Relaxed structures from a DFT study of N at the coincidence interface of Mo(110) with Ru(0001)

They can include metastable forms and reference structures, such as a clean host or a free molecule. Learned potentials proposed many of the starting structures, and made any amorphous part.

A periodic cell (Mo90NRu64), relaxed in r2SCAN with the first 31 atoms held:
155
Lattice="-5.4571 -7.7175 0 11.8238 -2.5725 0 -0.0549 -0.0776 21.9907" pbc="T T T"
Ru -0.762 -8.306 18.39
Ru -5.352 -7.652 18.4
Ru 6.519 -7.525 18.443
Ru 1.784 -7.045 18.424
Ru 4.373 -6.079 18.427
Ru -0.421 -5.485 18.424
Ru 6.842 -4.699 18.4
Ru 9.372 -3.754 18.443
Ru 4.514 -3.25 18.439
Ru -0.374 -2.723 18.427
Ru 2.247 -1.646 18.439
Ru 4.053 -8.742 18.524
Ru -2.884 -6.584 18.488
Ru 9.046 -6.485 18.524
Ru 7.026 -2.016 18.488
Ru 2.083 -4.283 18.559
Mo -3.232 -7.916 20.695
Mo 2.267 -7.928 20.73
Mo 4.991 -7.882 20.741
Mo 7.729 -7.918 20.704
Mo -0.415 -7.815 20.73
Mo 1.317 -5.367 20.724
Mo 6.768 -5.431 20.709
Mo -1.415 -5.324 20.73
Mo 4.039 -5.251 20.724
Mo 9.545 -5.314 20.741
Mo 0.518 -2.761 20.724
Mo 5.887 -2.788 20.695
Mo 11.262 -2.821 20.709
Mo 3.181 -2.73 20.727
Mo 8.598 -2.744 20.704
Mo 1.404 -9.103 0.942
Mo 6.855 -9.111 0.944
Mo -2.239 -6.526 0.942
Mo 8.672 -6.533 0.949
Mo 5.045 -3.952 0.945
Mo 7.761 -3.962 0.944
Mo 1.404 -1.376 0.945
Mo 4.138 -1.372 0.944
Mo 4.126 -9.107 0.951
Mo 0.499 -6.521 0.973
Mo 3.218 -6.52 0.957
Mo 5.947 -6.533 0.958
Mo -0.409 -3.955 0.956
Mo 10.492 -3.959 0.957
Mo 2.316 -3.947 0.962
Mo -3.134 -7.801 3.169
Mo -0.406 -7.797 3.167
Mo 2.319 -7.799 3.172
Mo 5.043 -7.798 3.168
Mo 7.775 -7.803 3.168
Mo -1.319 -5.226 3.169
Mo 1.412 -5.225 3.176
Mo 4.139 -5.223 3.171
Mo 6.863 -5.229 3.163
Mo 9.596 -5.228 3.169
Mo 0.504 -2.652 3.171
Mo 3.233 -2.651 3.171
Mo 5.954 -2.653 3.17
Mo 8.681 -2.655 3.167
Mo 11.412 -2.658 3.16
Mo 1.413 -9.069 5.393
Mo 4.143 -9.069 5.384
Mo 6.878 -9.068 5.375
Mo -2.212 -6.5 5.388
Mo 0.507 -6.495 5.399
Mo 3.234 -6.491 5.4
Mo 5.959 -6.495 5.39
Mo 8.698 -6.498 5.387
Mo -0.396 -3.924 5.397
Mo 2.331 -3.924 5.402
Mo 5.057 -3.928 5.396
Mo 7.778 -3.925 5.389
Mo 10.508 -3.929 5.385
Mo 1.419 -1.353 5.39
Mo 4.15 -1.352 5.402
Mo -3.118 -7.768 7.613
Mo -0.392 -7.771 7.605
Mo 2.332 -7.767 7.618
Mo 5.059 -7.764 7.598
Mo 7.809 -7.756 7.574
Mo -1.301 -5.186 7.626
Mo 1.425 -5.19 7.63
Mo 4.152 -5.197 7.632
Mo 6.882 -5.202 7.614
Mo 9.608 -5.194 7.596
Mo 0.519 -2.624 7.613
Mo 3.254 -2.627 7.622
Mo 5.97 -2.633 7.63
Mo 8.687 -2.62 7.599
Mo 11.42 -2.614 7.576
Mo 4.099 -8.958 9.833
Mo 6.905 -9.031 9.761
Mo 6.019 -6.564 9.829
Mo -2.251 -6.456 9.845
Mo 0.489 -6.523 9.83
Mo 7.801 -3.911 9.822
Mo 10.471 -3.84 9.779
Mo 1.469 -1.389 9.809
Mo 4.208 -1.25 9.839
Mo 1.435 -9.103 9.853
Mo 3.252 -6.419 9.873
Mo 8.741 -6.443 9.853
Mo 2.333 -3.912 9.879
Mo 5.036 -3.927 9.879
Mo -0.347 -3.839 9.864
N -0.005 -0.215 11.069
Ru 8.09 -7.736 12.039
Ru 1.166 -5.617 12.049
Ru 8.597 -2.361 12.017
Ru 5.62 -8.847 12.134
Ru -1.317 -6.858 12.142
Ru 8.397 -5.019 12.142
Ru 3.619 -4.594 12.138
Ru -1.253 -4.133 12.145
Ru 6.187 -3.396 12.1
Ru 3.74 -1.946 12.138
Ru 0.815 -8.33 12.153
Ru -3.772 -7.932 12.156
Ru 3.369 -7.364 12.172
Ru 5.809 -6.056 12.192
Ru 1.292 -2.953 12.152
Ru -0.961 -1.446 12.309
Ru -0.739 -8.289 14.241
Ru 6.539 -7.566 14.233
Ru 1.786 -7.087 14.236
Ru -2.941 -6.603 14.237
Ru -0.453 -5.513 14.228
Ru 6.819 -4.823 14.245
Ru 7.037 -2.083 14.246
Ru 4.062 -8.752 14.283
Ru -5.448 -7.706 14.275
Ru 9.036 -6.49 14.287
Ru 4.278 -6.01 14.273
Ru 2.041 -4.346 14.28
Ru 9.287 -3.727 14.278
Ru 4.543 -3.29 14.25
Ru -0.27 -2.837 14.283
Ru 2.216 -1.648 14.257
Ru 5.639 -8.845 16.344
Ru 0.866 -8.373 16.334
Ru -3.829 -7.895 16.308
Ru 8.13 -7.762 16.33
Ru -1.364 -6.797 16.326
Ru 5.908 -6.103 16.338
Ru 1.139 -5.623 16.301
Ru 8.411 -5.029 16.346
Ru 3.622 -4.568 16.343
Ru 6.114 -3.352 16.302
Ru 8.6 -2.301 16.338
Ru 3.807 -1.853 16.31
Ru -0.91 -1.291 16.337
Ru 3.364 -7.298 16.351
Ru -1.19 -4.092 16.353
Ru 1.307 -2.936 16.361

A periodic cell (Mo89NRu64), relaxed in r2SCAN with the first 31 atoms held:
154
Lattice="-5.4571 -7.7175 0 11.8238 -2.5725 0 -0.0549 -0.0776 21.9907" pbc="T T T"
Ru -0.762 -8.306 18.39
Ru -5.352 -7.652 18.4
Ru 6.519 -7.525 18.443
Ru 1.784 -7.045 18.424
Ru 4.373 -6.079 18.427
Ru -0.421 -5.485 18.424
Ru 6.842 -4.699 18.4
Ru 9.372 -3.754 18.443
Ru 4.514 -3.25 18.439
Ru -0.374 -2.723 18.427
Ru 2.247 -1.646 18.439
Ru 4.053 -8.742 18.524
Ru -2.884 -6.584 18.488
Ru 9.046 -6.485 18.524
Ru 7.026 -2.016 18.488
Ru 2.083 -4.283 18.559
Mo -3.232 -7.916 20.695
Mo 2.267 -7.928 20.73
Mo 4.991 -7.882 20.741
Mo 7.729 -7.918 20.704
Mo -0.415 -7.815 20.73
Mo 1.317 -5.367 20.724
Mo 6.768 -5.431 20.709
Mo -1.415 -5.324 20.73
Mo 4.039 -5.251 20.724
Mo 9.545 -5.314 20.741
Mo 0.518 -2.761 20.724
Mo 5.887 -2.788 20.695
Mo 11.262 -2.821 20.709
Mo 3.181 -2.73 20.727
Mo 8.598 -2.744 20.704
Mo 1.416 -9.113 0.95
Mo 4.14 -9.119 0.959
Mo 6.869 -9.121 0.955
Mo -2.229 -6.537 0.951
Mo 0.51 -6.531 0.982
Mo 3.228 -6.531 0.964
Mo 5.96 -6.544 0.971
Mo 8.685 -6.544 0.961
Mo -0.397 -3.965 0.968
Mo 2.328 -3.958 0.973
Mo 5.056 -3.964 0.951
Mo 7.773 -3.975 0.953
Mo 10.506 -3.971 0.969
Mo 1.416 -1.388 0.956
Mo 4.147 -1.382 0.954
Mo -3.116 -7.819 3.193
Mo -0.392 -7.811 3.175
Mo 2.346 -7.819 3.183
Mo 5.077 -7.818 3.181
Mo 7.801 -7.824 3.185
Mo 6.89 -5.256 3.178
Mo 9.622 -5.251 3.191
Mo -1.3 -5.243 3.191
Mo 1.433 -5.243 3.197
Mo 4.165 -5.244 3.187
Mo 0.526 -2.671 3.192
Mo 3.253 -2.669 3.192
Mo 5.978 -2.676 3.182
Mo 8.708 -2.677 3.181
Mo 11.438 -2.68 3.181
Mo 1.423 -9.083 5.381
Mo 4.196 -9.095 5.399
Mo 6.911 -9.108 5.425
Mo -2.181 -6.532 5.421
Mo 0.544 -6.526 5.417
Mo 3.282 -6.526 5.42
Mo 6.005 -6.534 5.42
Mo 8.736 -6.528 5.426
Mo 2.367 -3.953 5.428
Mo 5.098 -3.966 5.419
Mo 7.813 -3.97 5.4
Mo 10.555 -3.963 5.423
Mo -0.369 -3.948 5.434
Mo 1.445 -1.38 5.43
Mo 4.188 -1.383 5.423
Mo 8.63 -2.579 7.474
Mo -3.069 -7.822 7.643
Mo -0.338 -7.81 7.63
Mo 5.121 -7.824 7.65
Mo 7.858 -7.817 7.621
Mo -1.246 -5.223 7.649
Mo 1.49 -5.244 7.646
Mo 2.39 -7.792 7.657
Mo 6.953 -5.253 7.666
Mo 4.219 -5.249 7.654
Mo 9.706 -5.179 7.735
Mo 0.601 -2.685 7.676
Mo 3.316 -2.673 7.653
Mo 6.011 -2.677 7.668
Mo 11.447 -2.729 7.741
N 9.816 -3.394 8.928
Mo 0.548 -6.562 9.847
Mo 1.538 -9.171 9.892
Mo 4.279 -9.244 9.88
Mo 7.009 -9.119 9.853
Mo 6.081 -6.622 9.852
Mo -2.186 -6.521 9.868
Mo 3.348 -6.483 9.887
Mo 8.824 -6.545 9.898
Mo 2.402 -3.981 9.901
Mo 5.123 -4.004 9.89
Mo -0.264 -3.939 9.871
Mo 8.061 -3.944 9.872
Mo 1.557 -1.419 9.875
Mo 4.283 -1.306 9.867
Ru 5.642 -8.861 12.113
Ru 0.79 -8.314 12.141
Ru -3.937 -7.84 12.101
Ru 8.067 -7.765 12.053
Ru 1.121 -5.585 12.08
Ru 8.326 -5.025 12.141
Ru 3.625 -4.573 12.146
Ru -1.26 -4.08 12.149
Ru 10.883 -3.864 12.1
Ru 6.164 -3.364 12.093
Ru 1.212 -2.885 12.082
Ru 8.585 -2.318 12.103
Ru 3.701 -1.919 12.149
Ru 3.32 -7.372 12.156
Ru -1.314 -6.823 12.162
Ru 5.777 -6.014 12.191
Ru 6.324 -10.298 14.193
Ru -0.761 -8.271 14.24
Ru 6.541 -7.547 14.247
Ru 1.76 -7.067 14.238
Ru -2.968 -6.592 14.24
Ru -0.474 -5.472 14.239
Ru 9.306 -3.731 14.223
Ru 4.528 -3.267 14.244
Ru -0.313 -2.742 14.21
Ru 2.179 -1.625 14.241
Ru 4.052 -8.733 14.287
Ru 9.026 -6.477 14.283
Ru 4.25 -6.009 14.263
Ru 6.796 -4.805 14.254
Ru 2.026 -4.324 14.262
Ru 7.01 -2.062 14.26
Ru 5.644 -8.85 16.329
Ru 0.854 -8.359 16.332
Ru -3.86 -7.883 16.291
Ru 8.126 -7.757 16.318
Ru -1.378 -6.783 16.33
Ru 5.896 -6.096 16.34
Ru 1.129 -5.605 16.298
Ru 8.406 -5.014 16.336
Ru 3.611 -4.557 16.337
Ru -1.187 -4.06 16.339
Ru 10.906 -3.846 16.336
Ru 6.102 -3.342 16.303
Ru 1.282 -2.915 16.323
Ru 8.602 -2.305 16.316
Ru 3.788 -1.842 16.308
Ru 3.352 -7.288 16.354

A periodic cell (Mo90NRu64), relaxed in r2SCAN with the first 31 atoms held:
155
Lattice="-5.4571 -7.7175 0 11.8238 -2.5725 0 -0.0549 -0.0776 21.9907" pbc="T T T"
Ru -0.762 -8.306 18.39
Ru -5.352 -7.652 18.4
Ru 6.519 -7.525 18.443
Ru 1.784 -7.045 18.424
Ru 4.373 -6.079 18.427
Ru -0.421 -5.485 18.424
Ru 6.842 -4.699 18.4
Ru 9.372 -3.754 18.443
Ru 4.514 -3.25 18.439
Ru -0.374 -2.723 18.427
Ru 2.247 -1.646 18.439
Ru 4.053 -8.742 18.524
Ru -2.884 -6.584 18.488
Ru 9.046 -6.485 18.524
Ru 7.026 -2.016 18.488
Ru 2.083 -4.283 18.559
Mo -3.232 -7.916 20.695
Mo 2.267 -7.928 20.73
Mo 4.991 -7.882 20.741
Mo 7.729 -7.918 20.704
Mo -0.415 -7.815 20.73
Mo 1.317 -5.367 20.724
Mo 6.768 -5.431 20.709
Mo -1.415 -5.324 20.73
Mo 4.039 -5.251 20.724
Mo 9.545 -5.314 20.741
Mo 0.518 -2.761 20.724
Mo 5.887 -2.788 20.695
Mo 11.262 -2.821 20.709
Mo 3.181 -2.73 20.727
Mo 8.598 -2.744 20.704
Mo 1.4 -9.116 0.943
Mo 6.851 -9.125 0.946
Mo -2.244 -6.54 0.942
Mo 5.041 -3.966 0.945
Mo 7.759 -3.977 0.944
Mo 1.399 -1.389 0.946
Mo 4.133 -1.386 0.944
Mo 4.124 -9.122 0.952
Mo 0.495 -6.534 0.973
Mo 3.215 -6.534 0.958
Mo 5.944 -6.548 0.958
Mo 8.67 -6.547 0.951
Mo -0.413 -3.968 0.958
Mo 2.311 -3.962 0.963
Mo 10.489 -3.973 0.959
Mo -3.145 -7.827 3.173
Mo -0.414 -7.822 3.167
Mo 2.314 -7.826 3.172
Mo 5.039 -7.827 3.172
Mo 7.77 -7.831 3.169
Mo -1.325 -5.253 3.172
Mo 1.404 -5.251 3.177
Mo 6.858 -5.258 3.163
Mo 9.591 -5.257 3.173
Mo 4.134 -5.249 3.173
Mo 0.494 -2.677 3.175
Mo 3.223 -2.675 3.171
Mo 5.947 -2.681 3.172
Mo 8.676 -2.684 3.17
Mo 11.403 -2.684 3.166
Mo 1.4 -9.116 5.374
Mo 4.131 -9.107 5.395
Mo 6.859 -9.113 5.391
Mo -2.225 -6.54 5.392
Mo 0.503 -6.538 5.399
Mo 3.234 -6.524 5.383
Mo 5.961 -6.542 5.39
Mo 8.691 -6.542 5.391
Mo -0.402 -3.967 5.404
Mo 2.318 -3.956 5.402
Mo 5.046 -3.965 5.387
Mo 7.772 -3.969 5.39
Mo 10.497 -3.965 5.4
Mo 1.399 -1.387 5.399
Mo 4.13 -1.386 5.399
Mo -3.155 -7.817 7.62
Mo -0.431 -7.826 7.594
Mo 2.328 -7.816 7.61
Mo 5.075 -7.815 7.604
Mo 7.802 -7.836 7.6
Mo -1.301 -5.253 7.633
Mo 6.879 -5.264 7.607
Mo 9.607 -5.26 7.603
Mo 1.433 -5.219 7.624
Mo 4.15 -5.244 7.608
Mo 0.496 -2.668 7.631
Mo 3.224 -2.662 7.629
Mo 5.95 -2.68 7.6
Mo 8.669 -2.694 7.611
Mo 11.391 -2.672 7.628
N 2.314 -7.78 9.62
Mo 6.863 -9.147 9.831
Mo 6.095 -6.654 9.829
Mo 0.553 -6.63 9.818
Mo 7.789 -4.048 9.832
Mo 4.121 -1.263 9.841
Mo 4.076 -9.001 9.859
Mo -2.285 -6.513 9.856
Mo 8.766 -6.519 9.851
Mo 10.411 -3.953 9.85
Mo -0.35 -3.941 9.873
Mo 2.289 -3.913 9.892
Mo 5.02 -3.949 9.879
Mo 6.719 -1.689 9.922
Mo 1.374 -1.403 9.87
Mo 3.481 -6.253 9.99
Ru 8.079 -7.765 12.012
Ru 1.125 -5.587 12.048
Ru 8.632 -2.363 12.03
Ru 5.651 -8.881 12.132
Ru -3.883 -7.845 12.107
Ru -1.275 -6.813 12.136
Ru 6.159 -3.378 12.114
Ru 1.272 -2.914 12.145
Ru 0.794 -8.333 12.189
Ru 5.81 -6.016 12.165
Ru 8.383 -5.018 12.161
Ru 3.628 -4.566 12.159
Ru -1.248 -4.084 12.163
Ru 3.751 -1.93 12.153
Ru -0.811 -1.307 12.195
Ru 3.386 -7.312 12.27
Ru -0.744 -8.267 14.233
Ru 6.554 -7.544 14.227
Ru 1.772 -7.061 14.25
Ru -2.944 -6.588 14.238
Ru -0.457 -5.481 14.238
Ru 9.33 -3.725 14.246
Ru 7.047 -2.075 14.249
Ru 6.375 -10.265 14.252
Ru 4.073 -8.763 14.287
Ru 9.034 -6.476 14.283
Ru 4.291 -5.991 14.286
Ru 6.828 -4.813 14.255
Ru 2.034 -4.331 14.278
Ru 4.545 -3.272 14.269
Ru -0.277 -2.776 14.267
Ru 2.208 -1.622 14.251
Ru 5.65 -8.841 16.34
Ru 0.866 -8.366 16.334
Ru -3.834 -7.881 16.301
Ru 8.134 -7.758 16.317
Ru -1.366 -6.785 16.331
Ru 5.914 -6.097 16.342
Ru 1.135 -5.608 16.305
Ru 8.417 -5.019 16.343
Ru 3.618 -4.557 16.346
Ru 10.92 -3.844 16.34
Ru 6.12 -3.344 16.306
Ru 1.303 -2.918 16.342
Ru 8.611 -2.306 16.325
Ru 3.803 -1.84 16.312
Ru 3.365 -7.293 16.355
Ru -1.187 -4.072 16.352

A periodic cell (Mo90NRu64), relaxed in r2SCAN with the first 31 atoms held:
155
Lattice="-5.4571 -7.7175 0 11.8238 -2.5725 0 -0.0549 -0.0776 21.9907" pbc="T T T"
Ru -0.762 -8.306 18.39
Ru -5.352 -7.652 18.4
Ru 6.519 -7.525 18.443
Ru 1.784 -7.045 18.424
Ru 4.373 -6.079 18.427
Ru -0.421 -5.485 18.424
Ru 6.842 -4.699 18.4
Ru 9.372 -3.754 18.443
Ru 4.514 -3.25 18.439
Ru -0.374 -2.723 18.427
Ru 2.247 -1.646 18.439
Ru 4.053 -8.742 18.524
Ru -2.884 -6.584 18.488
Ru 9.046 -6.485 18.524
Ru 7.026 -2.016 18.488
Ru 2.083 -4.283 18.559
Mo -3.232 -7.916 20.695
Mo 2.267 -7.928 20.73
Mo 4.991 -7.882 20.741
Mo 7.729 -7.918 20.704
Mo -0.415 -7.815 20.73
Mo 1.317 -5.367 20.724
Mo 6.768 -5.431 20.709
Mo -1.415 -5.324 20.73
Mo 4.039 -5.251 20.724
Mo 9.545 -5.314 20.741
Mo 0.518 -2.761 20.724
Mo 5.887 -2.788 20.695
Mo 11.262 -2.821 20.709
Mo 3.181 -2.73 20.727
Mo 8.598 -2.744 20.704
Mo 1.394 -9.121 0.943
Mo 6.845 -9.129 0.946
Mo -2.25 -6.545 0.942
Mo 5.035 -3.97 0.946
Mo 7.751 -3.981 0.946
Mo 1.394 -1.394 0.947
Mo 4.129 -1.389 0.945
Mo 4.118 -9.127 0.951
Mo 5.938 -6.552 0.959
Mo 8.661 -6.55 0.951
Mo 0.489 -6.539 0.973
Mo 3.21 -6.539 0.957
Mo -0.42 -3.972 0.957
Mo 2.306 -3.966 0.963
Mo 10.482 -3.977 0.959
Mo -3.155 -7.836 3.172
Mo -0.425 -7.829 3.17
Mo 2.304 -7.837 3.171
Mo 5.029 -7.836 3.171
Mo 7.755 -7.838 3.169
Mo -1.342 -5.258 3.17
Mo 1.392 -5.261 3.176
Mo 4.123 -5.259 3.172
Mo 6.843 -5.264 3.166
Mo 9.575 -5.264 3.172
Mo 0.484 -2.685 3.172
Mo 3.214 -2.684 3.172
Mo 5.938 -2.688 3.172
Mo 8.665 -2.693 3.17
Mo 11.395 -2.695 3.165
Mo 1.394 -9.123 5.391
Mo 4.124 -9.128 5.391
Mo 6.85 -9.132 5.394
Mo 3.212 -6.552 5.395
Mo 5.932 -6.552 5.396
Mo -2.25 -6.546 5.391
Mo 0.483 -6.546 5.386
Mo 8.659 -6.548 5.391
Mo -0.432 -3.975 5.396
Mo 2.298 -3.98 5.384
Mo 5.025 -3.975 5.399
Mo 7.747 -3.977 5.394
Mo 10.486 -3.984 5.396
Mo 1.393 -1.407 5.4
Mo 4.128 -1.392 5.388
Mo 5.035 -7.854 7.603
Mo -3.15 -7.816 7.623
Mo -0.425 -7.831 7.59
Mo 2.315 -7.843 7.618
Mo 7.749 -7.838 7.606
Mo -1.351 -5.254 7.617
Mo 1.39 -5.264 7.592
Mo 4.118 -5.287 7.618
Mo 6.831 -5.269 7.624
Mo 9.556 -5.264 7.602
Mo 0.458 -2.701 7.621
Mo 3.219 -2.679 7.619
Mo 5.957 -2.677 7.627
Mo 8.669 -2.698 7.606
Mo 11.395 -2.71 7.626
N 3.242 -2.646 9.636
Mo 6.835 -9.172 9.841
Mo 5.967 -6.667 9.843
Mo 0.466 -6.571 9.819
Mo 7.717 -4.009 9.841
Mo 10.368 -3.989 9.844
Mo 1.483 -9.194 9.858
Mo 4.155 -9.105 9.852
Mo 3.265 -6.557 9.858
Mo -2.347 -6.492 9.857
Mo 8.668 -6.509 9.85
Mo 2.122 -4.223 9.915
Mo -0.458 -3.932 9.858
Mo 4.945 -3.942 9.855
Mo 1.447 -1.475 9.857
Mo 4.347 -1.087 9.995
Ru 8.078 -7.764 12.028
Ru 8.627 -2.364 12.027
Ru 0.82 -8.317 12.146
Ru -3.868 -7.854 12.094
Ru -1.299 -6.819 12.145
Ru 1.14 -5.615 12.077
Ru 3.633 -4.592 12.146
Ru 6.155 -3.362 12.092
Ru 1.273 -2.924 12.146
Ru 5.663 -8.871 12.159
Ru 3.39 -7.355 12.174
Ru 5.853 -5.99 12.171
Ru 8.384 -5.01 12.16
Ru -1.254 -4.07 12.173
Ru -0.786 -1.295 12.174
Ru 3.81 -1.836 12.302
Ru 6.56 -7.541 14.239
Ru 1.801 -7.074 14.241
Ru -2.944 -6.582 14.245
Ru -0.456 -5.478 14.24
Ru 9.341 -3.72 14.239
Ru 7.048 -2.071 14.246
Ru 6.381 -10.259 14.254
Ru 4.068 -8.745 14.286
Ru -0.715 -8.239 14.269
Ru 9.037 -6.471 14.286
Ru 4.295 -5.996 14.255
Ru 6.839 -4.796 14.254
Ru 2.048 -4.334 14.269
Ru 4.558 -3.295 14.265
Ru -0.269 -2.767 14.257
Ru 2.188 -1.618 14.266
Ru 5.649 -8.838 16.341
Ru 0.878 -8.362 16.335
Ru -3.833 -7.876 16.307
Ru 8.136 -7.754 16.322
Ru -1.364 -6.778 16.334
Ru 5.915 -6.089 16.338
Ru 1.143 -5.611 16.299
Ru 8.423 -5.012 16.342
Ru 3.622 -4.563 16.342
Ru 10.924 -3.842 16.338
Ru 6.123 -3.341 16.305
Ru 1.305 -2.925 16.342
Ru 8.615 -2.304 16.323
Ru 3.807 -1.842 16.31
Ru 3.372 -7.288 16.352
Ru -1.182 -4.068 16.351

A periodic cell (Mo90NRu64), relaxed in r2SCAN with the first 31 atoms held:
155
Lattice="-5.4571 -7.7175 0 11.8238 -2.5725 0 -0.0549 -0.0776 21.9907" pbc="T T T"
Ru -0.762 -8.306 18.39
Ru -5.352 -7.652 18.4
Ru 6.519 -7.525 18.443
Ru 1.784 -7.045 18.424
Ru 4.373 -6.079 18.427
Ru -0.421 -5.485 18.424
Ru 6.842 -4.699 18.4
Ru 9.372 -3.754 18.443
Ru 4.514 -3.25 18.439
Ru -0.374 -2.723 18.427
Ru 2.247 -1.646 18.439
Ru 4.053 -8.742 18.524
Ru -2.884 -6.584 18.488
Ru 9.046 -6.485 18.524
Ru 7.026 -2.016 18.488
Ru 2.083 -4.283 18.559
Mo -3.232 -7.916 20.695
Mo 2.267 -7.928 20.73
Mo 4.991 -7.882 20.741
Mo 7.729 -7.918 20.704
Mo -0.415 -7.815 20.73
Mo 1.317 -5.367 20.724
Mo 6.768 -5.431 20.709
Mo -1.415 -5.324 20.73
Mo 4.039 -5.251 20.724
Mo 9.545 -5.314 20.741
Mo 0.518 -2.761 20.724
Mo 5.887 -2.788 20.695
Mo 11.262 -2.821 20.709
Mo 3.181 -2.73 20.727
Mo 8.598 -2.744 20.704
Mo 1.392 -9.126 0.942
Mo 6.841 -9.134 0.948
Mo -2.252 -6.551 0.942
Mo 5.033 -3.977 0.946
Mo 7.749 -3.988 0.948
Mo 1.39 -1.4 0.947
Mo 4.126 -1.396 0.949
Mo 4.113 -9.132 0.953
Mo 5.935 -6.558 0.96
Mo 8.66 -6.558 0.953
Mo 0.486 -6.544 0.974
Mo 3.205 -6.545 0.959
Mo -0.422 -3.979 0.959
Mo 2.303 -3.972 0.966
Mo 10.479 -3.985 0.959
Mo -3.163 -7.846 3.173
Mo -0.432 -7.844 3.171
Mo 2.296 -7.847 3.175
Mo 5.019 -7.845 3.178
Mo 7.748 -7.85 3.171
Mo -1.344 -5.273 3.174
Mo 1.387 -5.271 3.184
Mo 4.116 -5.271 3.178
Mo 6.842 -5.278 3.167
Mo 9.574 -5.279 3.178
Mo 0.479 -2.698 3.178
Mo 3.208 -2.696 3.172
Mo 5.934 -2.702 3.174
Mo 8.66 -2.705 3.17
Mo 11.385 -2.705 3.166
Mo 1.386 -9.143 5.391
Mo 4.105 -9.137 5.395
Mo 6.834 -9.141 5.398
Mo -2.261 -6.565 5.391
Mo 0.474 -6.566 5.394
Mo 3.194 -6.558 5.412
Mo 5.923 -6.569 5.401
Mo 8.662 -6.572 5.395
Mo -0.425 -3.999 5.412
Mo 2.296 -3.989 5.401
Mo 5.026 -3.997 5.391
Mo 7.751 -4.001 5.398
Mo 10.479 -4.002 5.4
Mo 1.378 -1.417 5.391
Mo 4.109 -1.425 5.385
Mo -3.178 -7.856 7.629
Mo -0.445 -7.866 7.567
Mo 2.286 -7.876 7.626
Mo 5.001 -7.856 7.614
Mo 7.734 -7.862 7.616
Mo -1.366 -5.297 7.626
Mo 1.382 -5.285 7.647
Mo 4.131 -5.278 7.629
Mo 6.85 -5.308 7.615
Mo 9.573 -5.302 7.614
Mo 0.472 -2.692 7.628
Mo 3.208 -2.699 7.604
Mo 5.937 -2.721 7.627
Mo 8.661 -2.727 7.617
Mo 11.359 -2.71 7.618
Mo 6.794 -9.158 9.836
Mo 3.157 -6.474 9.831
N 1.383 -5.286 9.795
Mo -0.334 -4.017 9.832
Mo 7.753 -4.041 9.836
Mo 4.156 -1.37 9.85
Mo 4.115 -9.106 9.862
Mo 0.249 -6.881 9.884
Mo 5.92 -6.689 9.863
Mo -2.388 -6.573 9.86
Mo 8.687 -6.549 9.858
Mo 5.087 -4.071 9.867
Mo 10.376 -4.055 9.865
Mo 6.884 -1.547 9.859
Mo 1.295 -1.388 9.871
Mo 2.511 -3.695 9.976
Ru 8.089 -7.759 12.03
Ru 8.625 -2.348 12.033
Ru -3.862 -7.845 12.113
Ru 3.423 -7.336 12.13
Ru 1.152 -5.597 12.058
Ru -1.249 -4.026 12.123
Ru 6.155 -3.351 12.108
Ru 5.664 -8.858 12.167
Ru 0.829 -8.31 12.157
Ru -1.298 -6.805 12.156
Ru 5.886 -5.991 12.2
Ru 8.395 -5.002 12.168
Ru 3.711 -4.579 12.163
Ru 1.255 -2.846 12.161
Ru 3.733 -1.936 12.17
Ru -0.804 -1.259 12.203
Ru -0.728 -8.257 14.238
Ru 1.816 -7.062 14.207
Ru -0.452 -5.456 14.205
Ru 6.385 -10.249 14.268
Ru 4.061 -8.732 14.285
Ru 6.569 -7.54 14.256
Ru -2.94 -6.576 14.257
Ru 9.049 -6.472 14.284
Ru 4.305 -6.008 14.263
Ru 6.844 -4.788 14.264
Ru 2.052 -4.326 14.262
Ru 9.336 -3.709 14.257
Ru 4.549 -3.263 14.26
Ru -0.286 -2.76 14.264
Ru 7.05 -2.064 14.257
Ru 2.215 -1.615 14.261
Ru 5.646 -8.833 16.346
Ru 0.876 -8.352 16.328
Ru -3.827 -7.877 16.311
Ru 8.144 -7.748 16.326
Ru -1.353 -6.775 16.327
Ru 5.92 -6.083 16.342
Ru 1.141 -5.612 16.286
Ru 8.427 -5.013 16.347
Ru 3.628 -4.559 16.336
Ru 10.927 -3.836 16.342
Ru 6.119 -3.336 16.308
Ru 1.305 -2.918 16.336
Ru 8.616 -2.295 16.327
Ru 3.81 -1.836 16.314
Ru 3.366 -7.284 16.354
Ru -1.177 -4.071 16.353
